Relaxed structures from a DFT study of B on Si's site at the Si core of the basal 90° Shockley partial in SiC (P63mc)

They can include metastable forms and reference structures, such as a clean host or a free molecule. Learned potentials proposed many of the starting structures, and made any amorphous part.

The defect in the dipole's cell (BC448Si447, charge +2, net moment 1 μB), relaxed in r2SCAN:
896
Lattice="19.5527 -20.1928 -1.5565 17.7566 20.1928 1.5522 0 0 12.3107" pbc="T T T"
Si 8.974 -2.386 -0.185
C 8.889 -5.503 -0.064
C 17.569 -17.965 -0.02
Si 19.367 -17.341 -0.013
C 19.45 -15.45 -0.014
Si 15.94 -14.79 -0.016
Si 21.243 -14.824 -0.013
C 15.968 -12.904 -0.015
C 21.282 -12.922 -0.014
Si 14.207 -12.27 -0.015
Si 19.512 -12.288 -0.013
Si 24.853 -12.314 -0.019
C 14.204 -10.401 -0.015
C 19.52 -10.396 -0.011
C 24.865 -10.4 -0.013
Si 12.43 -9.786 -0.016
Si 17.743 -9.765 -0.012
Si 23.083 -9.761 -0.011
Si 28.433 -9.765 -0.015
C 12.412 -7.915 -0.02
C 17.721 -7.873 -0.009
C 23.075 -7.848 -0.006
C 28.44 -7.832 -0.008
Si 8.883 -7.351 -0.036
Si 14.171 -7.28 -0.012
Si 19.49 -7.243 -0.007
Si 24.856 -7.209 -0.006
Si 30.23 -7.206 -0.013
C 14.131 -5.405 -0.007
C 19.439 -5.352 -0.003
C 24.829 -5.293 0.001
C 30.251 -5.277 -0.015
Si 10.644 -4.885 -0.019
Si 5.407 -4.812 -0.022
Si 15.875 -4.748 -0.003
Si 21.202 -4.712 -0.002
Si 32.074 -4.69 -0.012
Si 26.617 -4.638 0.019
C 10.653 -3.055 -0.007
C 5.487 -2.926 -0.019
C 15.778 -2.857 0.006
C 21.095 -2.814 -0.001
C 32.146 -2.776 -0.018
Si 13.99 -2.254 0.007
Si 3.786 -2.239 0.009
Si 19.271 -2.203 0.003
Si 24.684 -2.157 0.023
Si 30.362 -2.117 -0.029
C 13.791 -0.366 0.031
C 19.078 -0.316 0.007
C 24.428 -0.26 0.013
C 35.996 -0.303 -0.011
C 26.561 -2.707 0.055
C 4.049 -0.346 0.069
Si 5.93 0.243 0.122
Si 11.994 0.229 0.073
B 27.487 0.643 0.115
Si 9.407 0.204 1.203
C 8.07 -3.028 1.362
C 8.97 2.095 1.413
C 20.224 -17.981 1.529
C 22.116 -15.467 1.527
C 16.8 -15.433 1.521
Si 23.919 -14.853 1.521
Si 18.583 -14.807 1.524
C 13.326 -12.879 1.524
C 18.621 -12.913 1.525
C 23.952 -12.941 1.521
Si 16.857 -12.279 1.524
Si 22.178 -12.298 1.525
C 11.549 -10.41 1.523
C 16.859 -10.398 1.526
C 22.19 -10.396 1.528
C 27.539 -10.409 1.523
Si 9.773 -9.804 1.521
Si 15.085 -9.773 1.525
Si 20.408 -9.764 1.529
Si 25.76 -9.76 1.526
C 9.765 -7.942 1.51
C 15.064 -7.892 1.525
C 20.391 -7.863 1.532
C 25.76 -7.834 1.532
Si 11.529 -7.322 1.525
Si 16.825 -7.256 1.53
Si 22.166 -7.232 1.533
Si 27.545 -7.194 1.535
C 6.255 -5.456 1.515
C 11.509 -5.463 1.53
C 16.775 -5.371 1.535
C 22.12 -5.333 1.537
C 27.547 -5.266 1.543
Si 8.028 -4.876 1.456
Si 13.242 -4.785 1.531
Si 18.528 -4.728 1.537
Si 23.892 -4.69 1.539
Si 29.359 -4.639 1.531
C 2.883 -2.871 1.54
C 13.17 -2.895 1.545
C 18.419 -2.833 1.542
C 23.788 -2.785 1.542
C 29.398 -2.707 1.524
Si 6.371 -2.358 1.526
Si 11.397 -2.31 1.528
Si 16.613 -2.218 1.547
Si 21.947 -2.188 1.542
Si 33.107 -2.176 1.523
Si 27.578 -2.061 1.547
C 1.335 -0.317 1.547
C 21.732 -0.297 1.539
C 33.342 -0.281 1.495
C 27.803 -0.129 1.517
Si 19.908 0.328 1.545
Si 35.155 0.338 1.52
Si 29.861 0.457 1.483
C 3.349 2.193 1.549
C 19.743 2.218 1.548
C 30.065 2.312 1.542
Si 5.181 2.795 1.543
Si 10.755 2.757 1.517
Si 16.16 2.822 1.55
Si 21.479 2.869 1.549
Si 31.856 2.908 1.535
C 5.247 4.696 1.535
C 10.69 4.66 1.532
C 16.073 4.712 1.545
C 21.406 4.747 1.548
C 26.676 4.81 1.55
C 31.916 4.784 1.535
Si 7.057 5.306 1.508
Si 12.472 5.315 1.541
Si 17.841 5.356 1.546
Si 28.428 5.459 1.539
C 7.077 7.229 1.527
C 12.445 7.227 1.542
C 17.801 7.25 1.545
C 23.124 7.276 1.545
C 28.426 7.318 1.536
Si 10.655 7.852 1.538
Si 16.014 7.87 1.544
Si 21.344 7.887 1.545
Si 26.653 7.919 1.542
C 10.658 9.773 1.542
C 16.007 9.765 1.544
C 21.331 9.763 1.542
C 26.645 9.775 1.535
Si 14.229 10.402 1.544
Si 19.558 10.396 1.543
Si 24.868 10.384 1.538
C 24.866 12.25 1.534
C 14.249 12.311 1.546
C 19.571 12.286 1.543
Si 16.039 12.929 1.545
Si 21.347 12.899 1.541
C 16.09 14.826 1.547
C 21.387 14.78 1.542
Si 17.889 15.449 1.547
Si 16.249 17.993 1.549
C 11.158 -0.421 1.595
C 16.404 -0.331 1.563
Si 3.148 0.302 1.565
Si 14.576 0.285 1.587
Si 24.997 0.516 1.555
C 14.39 2.178 1.553
C 24.967 2.324 1.563
Si 26.712 2.952 1.581
Si 23.152 5.402 1.551
C 17.995 17.347 1.553
C 6.743 -0.523 1.758
C 8.276 -0.527 2.471
Si 8.807 -2.357 2.906
Si 8.882 -7.338 3.044
C 8.878 -5.479 3.019
Si 10.618 -4.83 3.05
C 30.74 -0.242 2.96
Si 32.525 0.368 3.026
Si 7.943 2.718 2.972
C 7.954 4.641 3.026
C 17.562 -17.965 3.057
Si 19.362 -17.341 3.064
C 19.447 -15.449 3.063
Si 15.949 -14.78 3.062
Si 21.24 -14.824 3.064
C 15.975 -12.898 3.064
C 21.28 -12.922 3.064
Si 14.211 -12.271 3.064
Si 19.511 -12.288 3.065
Si 24.854 -12.315 3.058
C 14.207 -10.402 3.064
C 19.519 -10.397 3.067
C 24.866 -10.401 3.065
Si 12.433 -9.791 3.061
Si 17.742 -9.766 3.066
Si 23.084 -9.761 3.067
Si 28.432 -9.764 3.064
C 12.419 -7.925 3.058
C 17.72 -7.874 3.069
C 23.076 -7.847 3.071
C 28.439 -7.829 3.073
Si 14.174 -7.281 3.063
Si 19.489 -7.244 3.071
Si 24.857 -7.207 3.072
Si 30.229 -7.204 3.071
C 14.135 -5.405 3.066
C 19.437 -5.352 3.076
C 24.83 -5.29 3.076
C 30.249 -5.275 3.076
Si 5.407 -4.818 3.064
Si 15.875 -4.746 3.074
Si 21.2 -4.714 3.077
Si 32.077 -4.695 3.07
Si 26.616 -4.625 3.072
C 5.492 -2.94 3.072
C 10.575 -2.936 3.058
C 15.776 -2.852 3.084
C 21.089 -2.817 3.08
C 32.155 -2.792 3.068
C 26.561 -2.68 3.066
Si 3.781 -2.248 3.079
Si 13.982 -2.247 3.089
Si 19.268 -2.202 3.082
Si 24.676 -2.156 3.068
Si 30.379 -2.114 3.055
C 3.967 -0.35 3.108
C 13.708 -0.365 3.144
C 19.066 -0.316 3.08
C 24.392 -0.266 3.067
C 35.987 -0.302 3.069
Si 5.764 0.24 3.146
Si 0.497 0.321 3.089
Si 17.256 0.311 3.091
Si 22.524 0.363 3.082
C 6.066 2.13 3.067
C 11.667 2.12 3.088
C 17.081 2.204 3.086
C 22.371 2.244 3.089
C 32.693 2.255 3.063
C 27.531 2.401 3.146
Si 2.485 2.83 3.09
Si 13.458 2.782 3.093
Si 18.832 2.844 3.085
Si 24.088 2.922 3.121
Si 34.479 2.873 3.068
Si 29.276 3.02 3.092
C 13.381 4.681 3.083
C 18.749 4.729 3.084
C 24.044 4.784 3.093
C 29.301 4.859 3.076
Si 9.76 5.277 3.066
Si 15.16 5.335 3.085
Si 20.504 5.375 3.085
Si 25.793 5.435 3.092
Si 31.072 5.446 3.076
C 9.759 7.208 3.076
C 15.124 7.239 3.083
C 20.467 7.26 3.083
C 25.776 7.299 3.08
Si 7.978 7.86 3.07
Si 13.334 7.86 3.083
Si 18.684 7.879 3.083
Si 23.998 7.902 3.082
Si 29.312 7.924 3.077
C 13.332 9.768 3.083
C 18.673 9.764 3.082
C 23.986 9.766 3.078
Si 11.552 10.418 3.081
Si 16.899 10.399 3.082
Si 22.212 10.39 3.08
C 11.565 12.346 3.085
C 16.917 12.298 3.083
C 22.217 12.269 3.079
Si 18.699 12.918 3.083
Si 23.99 12.869 3.073
Si 13.364 12.951 3.083
C 18.75 14.808 3.085
C 13.404 14.856 3.084
Si 20.537 15.427 3.083
Si 15.217 15.466 3.085
C 15.315 17.368 3.085
Si 18.906 17.979 3.092
Si 11.824 0.22 3.19
Si 27.814 0.591 3.379
Si 8.339 0.213 4.294
Si 29.927 0.538 4.44
C 8.056 -3.006 4.496
C 8.797 2.081 4.503
C 20.22 -17.979 4.602
Si 22.034 -17.36 4.608
C 22.115 -15.465 4.602
C 16.8 -15.435 4.6
Si 23.918 -14.851 4.596
Si 18.583 -14.808 4.603
C 13.323 -12.887 4.602
C 18.621 -12.913 4.604
C 23.952 -12.94 4.597
Si 16.858 -12.279 4.604
Si 22.178 -12.297 4.602
C 11.55 -10.408 4.6
C 16.859 -10.397 4.606
C 22.19 -10.396 4.606
C 27.538 -10.41 4.6
Si 9.773 -9.806 4.595
Si 15.085 -9.771 4.603
Si 20.409 -9.763 4.606
Si 25.76 -9.759 4.604
C 9.766 -7.945 4.582
C 15.063 -7.889 4.604
C 20.393 -7.861 4.61
C 25.759 -7.831 4.611
Si 11.528 -7.32 4.588
Si 16.825 -7.255 4.608
Si 22.168 -7.229 4.611
Si 27.54 -7.184 4.613
C 6.256 -5.462 4.596
C 11.508 -5.457 4.582
C 16.774 -5.37 4.613
C 22.125 -5.328 4.616
C 27.528 -5.242 4.623
Si 8.02 -4.867 4.556
Si 13.249 -4.796 4.605
Si 18.528 -4.727 4.616
Si 23.9 -4.681 4.618
Si 29.331 -4.61 4.606
C 2.884 -2.865 4.62
C 13.185 -2.917 4.617
C 18.42 -2.832 4.622
C 23.808 -2.775 4.619
C 29.322 -2.63 4.598
Si 11.416 -2.364 4.628
Si 6.375 -2.299 4.608
Si 16.616 -2.217 4.623
Si 21.949 -2.183 4.619
Si 33.11 -2.177 4.599
C 1.348 -0.317 4.638
C 16.419 -0.33 4.631
C 21.698 -0.298 4.607
C 33.321 -0.28 4.582
Si 14.603 0.287 4.645
Si 19.892 0.328 4.618
Si 35.14 0.339 4.603
Si 25.11 0.387 4.647
C 3.362 2.187 4.632
C 14.406 2.18 4.627
C 19.731 2.219 4.624
C 24.966 2.279 4.646
C 30.129 2.381 4.605
Si 10.686 2.683 4.601
Si 5.201 2.781 4.627
Si 16.168 2.825 4.626
Si 21.467 2.869 4.628
Si 31.885 2.938 4.606
C 10.657 4.619 4.612
C 5.254 4.686 4.615
C 16.078 4.713 4.623
C 21.402 4.749 4.623
C 26.665 4.838 4.642
C 31.936 4.806 4.611
Si 7.064 5.292 4.588
Si 12.455 5.295 4.618
Si 17.844 5.357 4.624
Si 23.146 5.414 4.625
Si 28.428 5.458 4.625
C 7.08 7.221 4.604
C 12.437 7.216 4.619
C 17.803 7.251 4.622
C 23.121 7.285 4.62
C 28.428 7.319 4.619
Si 10.653 7.852 4.615
Si 16.015 7.87 4.621
Si 21.342 7.89 4.621
Si 26.653 7.917 4.619
C 10.657 9.774 4.618
C 16.008 9.766 4.621
C 21.329 9.765 4.62
C 26.643 9.773 4.612
Si 14.23 10.404 4.62
Si 19.557 10.396 4.621
Si 24.868 10.386 4.615
C 14.249 12.314 4.621
C 19.57 12.286 4.621
C 24.867 12.254 4.611
Si 16.039 12.93 4.622
Si 21.346 12.898 4.619
C 16.09 14.827 4.623
C 21.386 14.779 4.62
Si 17.888 15.451 4.624
C 17.994 17.35 4.629
Si 16.245 17.994 4.625
Si 27.38 -2.069 4.661
C 6.592 -0.403 4.688
Si 3.174 0.297 4.665
Si 26.669 2.988 4.671
C 11.029 -0.534 4.838
C 26.886 -0.229 4.769
C 9.485 -0.554 5.513
Si 8.974 -2.386 5.97
C 30.615 -0.219 6.048
C 17.567 -17.965 6.135
Si 19.367 -17.341 6.142
C 19.45 -15.45 6.142
Si 15.941 -14.79 6.138
Si 21.242 -14.824 6.142
C 15.969 -12.904 6.141
C 21.282 -12.922 6.142
Si 14.208 -12.269 6.139
Si 19.512 -12.288 6.142
Si 24.853 -12.313 6.136
C 14.205 -10.4 6.141
C 19.52 -10.396 6.145
C 24.865 -10.399 6.142
Si 12.43 -9.785 6.139
Si 17.743 -9.765 6.144
Si 23.083 -9.759 6.145
Si 28.432 -9.764 6.14
C 12.412 -7.914 6.136
C 17.721 -7.872 6.147
C 23.076 -7.846 6.15
C 28.439 -7.83 6.146
Si 8.882 -7.351 6.119
Si 14.172 -7.28 6.143
Si 19.49 -7.242 6.149
Si 30.231 -7.21 6.137
C 8.889 -5.504 6.092
C 14.132 -5.404 6.148
C 30.254 -5.287 6.131
Si 10.644 -4.886 6.137
Si 5.407 -4.812 6.133
Si 32.075 -4.693 6.139
C 10.654 -3.055 6.148
C 5.487 -2.926 6.136
C 32.149 -2.783 6.132
Si 30.365 -2.116 6.115
C 24.238 -0.268 6.138
C 35.983 -0.303 6.142
Si 32.478 0.376 6.104
C 11.694 2.121 6.144
C 32.69 2.256 6.142
Si 7.954 2.721 6.091
Si 34.478 2.871 6.149
C 7.958 4.644 6.126
Si 9.76 5.281 6.145
Si 7.978 7.86 6.147
Si 24.856 -7.205 6.151
C 19.439 -5.35 6.154
C 24.829 -5.287 6.16
Si 15.876 -4.747 6.153
Si 21.202 -4.71 6.156
Si 26.615 -4.625 6.184
C 15.78 -2.856 6.162
C 21.094 -2.811 6.162
C 26.562 -2.681 6.24
Si 13.992 -2.253 6.163
Si 3.786 -2.239 6.164
Si 19.271 -2.199 6.163
Si 24.644 -2.126 6.184
C 13.794 -0.366 6.188
C 4.048 -0.346 6.224
C 19.072 -0.313 6.171
Si 11.996 0.229 6.229
Si 0.487 0.323 6.162
Si 17.25 0.312 6.177
Si 22.494 0.351 6.156
C 6.097 2.139 6.183
C 17.078 2.203 6.169
C 22.354 2.244 6.162
C 27.52 2.362 6.211
Si 13.471 2.794 6.157
Si 18.832 2.841 6.168
Si 24.065 2.94 6.162
Si 29.271 2.958 6.158
C 13.386 4.688 6.158
C 18.749 4.727 6.164
C 24.034 4.802 6.159
C 29.296 4.823 6.159
Si 15.164 5.338 6.16
Si 20.505 5.374 6.165
Si 31.066 5.433 6.151
Si 25.782 5.454 6.172
C 9.759 7.21 6.153
C 15.126 7.24 6.16
C 20.468 7.26 6.162
C 25.772 7.313 6.162
Si 13.335 7.859 6.157
Si 18.685 7.878 6.162
Si 23.995 7.906 6.16
Si 29.313 7.928 6.155
C 13.333 9.767 6.158
C 18.673 9.764 6.16
C 23.984 9.769 6.155
Si 11.554 10.414 6.157
Si 16.898 10.399 6.16
Si 22.211 10.391 6.158
C 11.57 12.337 6.159
C 16.916 12.299 6.161
C 22.216 12.269 6.157
Si 13.366 12.948 6.161
Si 18.699 12.919 6.16
Si 23.99 12.867 6.152
C 18.749 14.81 6.162
C 13.408 14.852 6.162
Si 20.537 15.43 6.162
Si 15.218 15.466 6.162
C 15.317 17.368 6.162
Si 18.907 17.979 6.172
Si 5.93 0.243 6.277
Si 27.172 0.552 6.487
Si 9.408 0.204 7.358
C 8.07 -3.028 7.517
Si 8.028 -4.876 7.612
C 33.321 -0.281 7.649
Si 29.918 0.404 7.641
Si 25.096 0.541 7.574
C 8.97 2.095 7.569
C 20.223 -17.981 7.684
C 22.116 -15.467 7.683
C 16.801 -15.432 7.678
Si 23.919 -14.853 7.676
Si 18.585 -14.806 7.679
C 13.326 -12.882 7.678
C 18.621 -12.912 7.681
C 23.952 -12.94 7.677
Si 16.857 -12.279 7.679
Si 22.178 -12.297 7.681
C 11.55 -10.408 7.679
C 16.859 -10.398 7.681
C 22.191 -10.395 7.683
C 27.539 -10.41 7.678
Si 9.773 -9.803 7.676
Si 15.085 -9.773 7.681
Si 20.409 -9.763 7.684
Si 25.76 -9.759 7.682
C 9.765 -7.942 7.665
C 15.064 -7.892 7.681
C 20.393 -7.862 7.687
C 25.761 -7.833 7.688
Si 11.53 -7.322 7.68
Si 16.825 -7.255 7.686
Si 22.168 -7.229 7.689
Si 27.546 -7.193 7.691
C 6.255 -5.456 7.67
C 11.51 -5.463 7.685
C 16.775 -5.37 7.691
C 22.123 -5.329 7.695
C 27.553 -5.263 7.702
Si 13.242 -4.785 7.687
Si 18.528 -4.727 7.694
Si 23.895 -4.679 7.7
Si 29.38 -4.664 7.684
C 2.881 -2.87 7.695
C 13.17 -2.895 7.7
C 18.421 -2.832 7.701
C 23.79 -2.778 7.713
C 29.446 -2.76 7.681
Si 6.371 -2.358 7.681
Si 11.397 -2.31 7.683
Si 16.615 -2.217 7.705
Si 21.949 -2.178 7.707
Si 33.104 -2.179 7.674
Si 27.656 -2.107 7.749
C 11.159 -0.421 7.75
C 1.332 -0.317 7.701
C 16.407 -0.331 7.725
C 21.722 -0.293 7.718
Si 3.146 0.302 7.72
Si 14.578 0.285 7.745
Si 19.911 0.329 7.715
Si 35.147 0.34 7.675
C 3.347 2.193 7.704
C 14.391 2.178 7.71
C 19.738 2.219 7.708
C 30.085 2.289 7.693
C 24.921 2.388 7.709
Si 5.18 2.795 7.698
Si 10.756 2.757 7.672
Si 16.161 2.821 7.707
Si 21.476 2.867 7.705
Si 31.861 2.902 7.683
Si 26.661 3.013 7.726
C 5.247 4.696 7.69
C 10.69 4.66 7.687
C 16.075 4.712 7.702
C 21.405 4.748 7.706
C 31.92 4.781 7.69
C 26.669 4.855 7.718
Si 7.056 5.306 7.664
Si 12.472 5.315 7.697
Si 17.842 5.355 7.702
Si 23.15 5.409 7.707
Si 28.429 5.468 7.691
C 7.077 7.229 7.682
C 12.445 7.227 7.697
C 17.802 7.25 7.7
C 23.123 7.282 7.702
C 28.429 7.325 7.692
Si 10.655 7.852 7.693
Si 16.014 7.87 7.7
Si 21.343 7.889 7.701
Si 26.653 7.921 7.699
C 10.658 9.774 7.696
C 16.007 9.765 7.699
C 21.33 9.764 7.698
C 26.644 9.777 7.691
Si 14.229 10.402 7.698
Si 19.558 10.397 7.699
Si 24.867 10.385 7.694
C 14.248 12.311 7.7
C 19.571 12.287 7.699
C 24.866 12.25 7.689
Si 16.038 12.929 7.7
Si 21.346 12.899 7.697
C 16.089 14.826 7.701
C 21.386 14.781 7.697
Si 17.887 15.45 7.702
C 17.992 17.348 7.707
Si 16.244 17.993 7.701
C 6.743 -0.523 7.913
C 28.155 -0.241 7.851
C 8.276 -0.527 8.626
Si 8.807 -2.357 9.061
Si 7.942 2.718 9.127
C 17.564 -17.964 9.215
Si 19.365 -17.34 9.221
C 19.448 -15.449 9.219
Si 15.95 -14.779 9.217
Si 21.241 -14.823 9.22
C 15.974 -12.898 9.219
C 21.28 -12.921 9.219
Si 14.209 -12.273 9.219
Si 19.511 -12.287 9.22
Si 24.855 -12.315 9.213
C 14.206 -10.404 9.22
C 19.52 -10.396 9.222
C 24.867 -10.401 9.22
Si 12.433 -9.791 9.217
Si 17.742 -9.766 9.222
Si 23.085 -9.759 9.222
Si 28.433 -9.765 9.219
C 12.419 -7.925 9.214
C 17.721 -7.874 9.224
C 23.078 -7.845 9.227
C 28.441 -7.833 9.228
Si 8.882 -7.338 9.2
Si 14.174 -7.281 9.219
Si 19.49 -7.243 9.226
Si 24.86 -7.204 9.227
Si 30.233 -7.212 9.229
C 8.878 -5.479 9.175
C 14.134 -5.405 9.221
C 19.438 -5.352 9.232
C 24.837 -5.285 9.232
C 30.258 -5.29 9.236
Si 5.407 -4.818 9.219
Si 10.617 -4.83 9.205
Si 15.875 -4.746 9.23
Si 21.201 -4.711 9.234
Si 32.083 -4.702 9.226
Si 26.627 -4.621 9.237
C 5.492 -2.94 9.227
C 10.575 -2.936 9.213
C 15.775 -2.853 9.239
C 21.092 -2.814 9.243
C 32.169 -2.798 9.228
C 26.594 -2.664 9.247
Si 3.781 -2.248 9.234
Si 13.982 -2.247 9.245
Si 19.272 -2.202 9.242
Si 24.706 -2.123 9.219
Si 30.397 -2.139 9.22
C 30.76 -0.253 9.165
C 35.983 -0.301 9.224
C 24.492 -0.23 9.206
Si 0.497 0.322 9.244
Si 22.598 0.366 9.231
Si 32.555 0.376 9.204
C 6.066 2.13 9.222
C 11.667 2.12 9.244
C 17.084 2.204 9.245
C 22.375 2.246 9.248
C 32.699 2.259 9.223
Si 2.485 2.83 9.245
Si 13.458 2.782 9.248
Si 18.835 2.843 9.244
Si 34.486 2.876 9.225
Si 29.285 3.009 9.215
C 7.954 4.641 9.181
C 13.381 4.681 9.238
C 18.75 4.728 9.242
C 29.301 4.85 9.227
Si 9.76 5.278 9.221
Si 15.16 5.335 9.241
Si 20.506 5.374 9.243
Si 31.073 5.443 9.226
C 9.759 7.208 9.231
C 15.125 7.239 9.239
C 20.468 7.26 9.24
C 25.775 7.31 9.243
Si 7.978 7.86 9.225
Si 13.334 7.859 9.238
Si 18.685 7.879 9.239
Si 23.996 7.905 9.241
Si 29.313 7.927 9.231
C 13.332 9.768 9.238
C 18.673 9.765 9.238
C 23.985 9.768 9.235
Si 11.553 10.416 9.236
Si 16.898 10.399 9.238
Si 22.211 10.391 9.236
C 11.566 12.344 9.238
C 16.916 12.299 9.238
C 22.216 12.27 9.235
Si 13.364 12.949 9.238
Si 18.698 12.918 9.238
Si 23.99 12.87 9.228
C 18.749 14.809 9.24
C 13.405 14.854 9.237
Si 20.536 15.427 9.238
Si 15.217 15.466 9.239
C 15.314 17.369 9.24
Si 18.904 17.979 9.247
C 3.967 -0.35 9.263
C 13.707 -0.365 9.3
C 19.077 -0.316 9.25
Si 5.764 0.24 9.3
Si 11.824 0.22 9.345
Si 17.262 0.312 9.254
C 27.53 2.389 9.27
Si 24.082 2.939 9.256
C 24.04 4.801 9.257
Si 25.788 5.449 9.256
Si 27.814 0.597 9.48
Si 8.339 0.213 10.449
C 9.766 -7.945 10.738
Si 11.528 -7.32 10.744
C 11.508 -5.457 10.738
Si 8.02 -4.867 10.711
C 8.056 -3.006 10.651
Si 30.047 0.554 10.651
C 8.797 2.081 10.658
Si 7.064 5.292 10.743
C 20.223 -17.979 10.758
Si 22.035 -17.36 10.764
C 22.116 -15.465 10.757
C 16.799 -15.434 10.756
Si 23.919 -14.851 10.751
Si 18.584 -14.808 10.759
C 13.32 -12.891 10.758
C 18.621 -12.913 10.759
C 23.952 -12.94 10.752
Si 16.857 -12.279 10.759
Si 22.178 -12.297 10.757
C 11.55 -10.41 10.756
C 16.859 -10.397 10.761
C 22.191 -10.396 10.76
C 27.539 -10.411 10.755
Si 9.774 -9.805 10.751
Si 15.085 -9.772 10.758
Si 20.409 -9.762 10.761
Si 25.76 -9.76 10.759
C 15.063 -7.89 10.759
C 20.394 -7.86 10.765
C 25.76 -7.833 10.765
Si 16.824 -7.256 10.763
Si 22.17 -7.227 10.766
Si 27.544 -7.19 10.767
C 6.256 -5.462 10.752
C 16.774 -5.371 10.768
C 22.129 -5.325 10.77
C 27.537 -5.253 10.778
Si 13.248 -4.796 10.761
Si 18.527 -4.728 10.771
Si 23.905 -4.676 10.77
Si 29.339 -4.621 10.763
C 2.885 -2.865 10.775
C 13.184 -2.917 10.772
C 18.418 -2.835 10.777
C 23.826 -2.762 10.772
C 29.343 -2.644 10.759
Si 11.416 -2.363 10.783
Si 6.374 -2.299 10.763
Si 16.614 -2.218 10.779
Si 21.968 -2.185 10.774
Si 33.117 -2.178 10.76
Si 27.435 -2.059 10.837
C 6.591 -0.403 10.842
C 1.349 -0.317 10.792
C 16.418 -0.332 10.787
C 21.769 -0.296 10.772
C 33.335 -0.28 10.755
Si 3.175 0.297 10.82
Si 14.602 0.287 10.801
Si 19.924 0.33 10.78
Si 35.153 0.34 10.767
Si 25.233 0.432 10.789
C 3.363 2.188 10.788
C 14.406 2.18 10.782
C 19.743 2.218 10.784
C 24.986 2.295 10.788
C 30.122 2.382 10.759
Si 10.686 2.684 10.756
Si 5.201 2.781 10.782
Si 16.168 2.825 10.782
Si 21.479 2.867 10.782
Si 31.896 2.944 10.762
Si 26.694 2.975 10.82
C 10.657 4.619 10.767
C 5.254 4.686 10.77
C 16.078 4.713 10.779
C 21.406 4.747 10.783
C 26.676 4.826 10.797
C 31.932 4.806 10.767
Si 12.454 5.295 10.773
Si 17.844 5.357 10.779
Si 23.148 5.414 10.786
Si 28.43 5.458 10.774
C 7.08 7.221 10.76
C 12.437 7.216 10.774
C 17.803 7.251 10.778
C 23.121 7.284 10.782
C 28.429 7.317 10.772
Si 10.653 7.852 10.771
Si 16.015 7.87 10.777
Si 21.342 7.89 10.779
Si 26.654 7.919 10.777
C 10.658 9.773 10.774
C 16.007 9.766 10.776
C 21.329 9.765 10.775
C 26.645 9.774 10.769
Si 14.229 10.404 10.776
Si 19.557 10.396 10.776
Si 24.869 10.387 10.771
C 14.248 12.314 10.777
C 19.57 12.286 10.777
C 24.867 12.254 10.766
Si 16.038 12.93 10.777
Si 21.345 12.898 10.775
C 16.089 14.827 10.778
C 21.386 14.779 10.775
Si 17.888 15.451 10.78
C 17.993 17.351 10.785
Si 16.244 17.994 10.781
C 11.028 -0.534 10.993
C 27.104 -0.152 11.027
C 9.484 -0.554 11.669
C 30.604 -0.213 12.236
Si 7.954 2.721 12.246
Si 0.494 0.323 12.319
Si 17.252 0.311 12.327
Si 22.553 0.364 12.318
Si 32.504 0.381 12.283
C 6.097 2.139 12.338
C 11.694 2.121 12.299
C 17.081 2.203 12.323
C 22.382 2.244 12.323
C 27.526 2.237 12.348
C 32.685 2.261 12.302
Si 13.47 2.794 12.311
Si 18.834 2.842 12.321
Si 24.096 2.927 12.31
Si 34.481 2.874 12.308
Si 29.26 2.956 12.316
C 7.958 4.644 12.281
C 13.386 4.688 12.313
C 18.749 4.727 12.319
C 24.046 4.787 12.322
C 29.286 4.815 12.31
Si 9.76 5.281 12.301
Si 15.163 5.338 12.315
Si 20.504 5.374 12.319
Si 25.793 5.441 12.328
Si 31.063 5.429 12.308
C 9.76 7.21 12.308
C 15.126 7.24 12.315
C 20.467 7.259 12.317
C 25.775 7.303 12.317
Si 7.978 7.859 12.302
Si 13.335 7.859 12.312
Si 18.684 7.879 12.317
Si 23.998 7.904 12.317
Si 29.311 7.925 12.31
C 13.333 9.767 12.314
C 18.673 9.764 12.316
C 23.986 9.767 12.312
Si 11.555 10.413 12.315
Si 16.898 10.399 12.316
Si 22.212 10.39 12.313
C 11.57 12.336 12.32
C 16.916 12.299 12.316
C 22.217 12.268 12.312
Si 13.366 12.948 12.319
Si 18.699 12.918 12.316
Si 23.991 12.867 12.307
C 18.749 14.809 12.317
C 13.41 14.853 12.321
Si 20.537 15.43 12.317
Si 15.22 15.465 12.319
C 15.321 17.367 12.321
Si 18.907 17.979 12.327
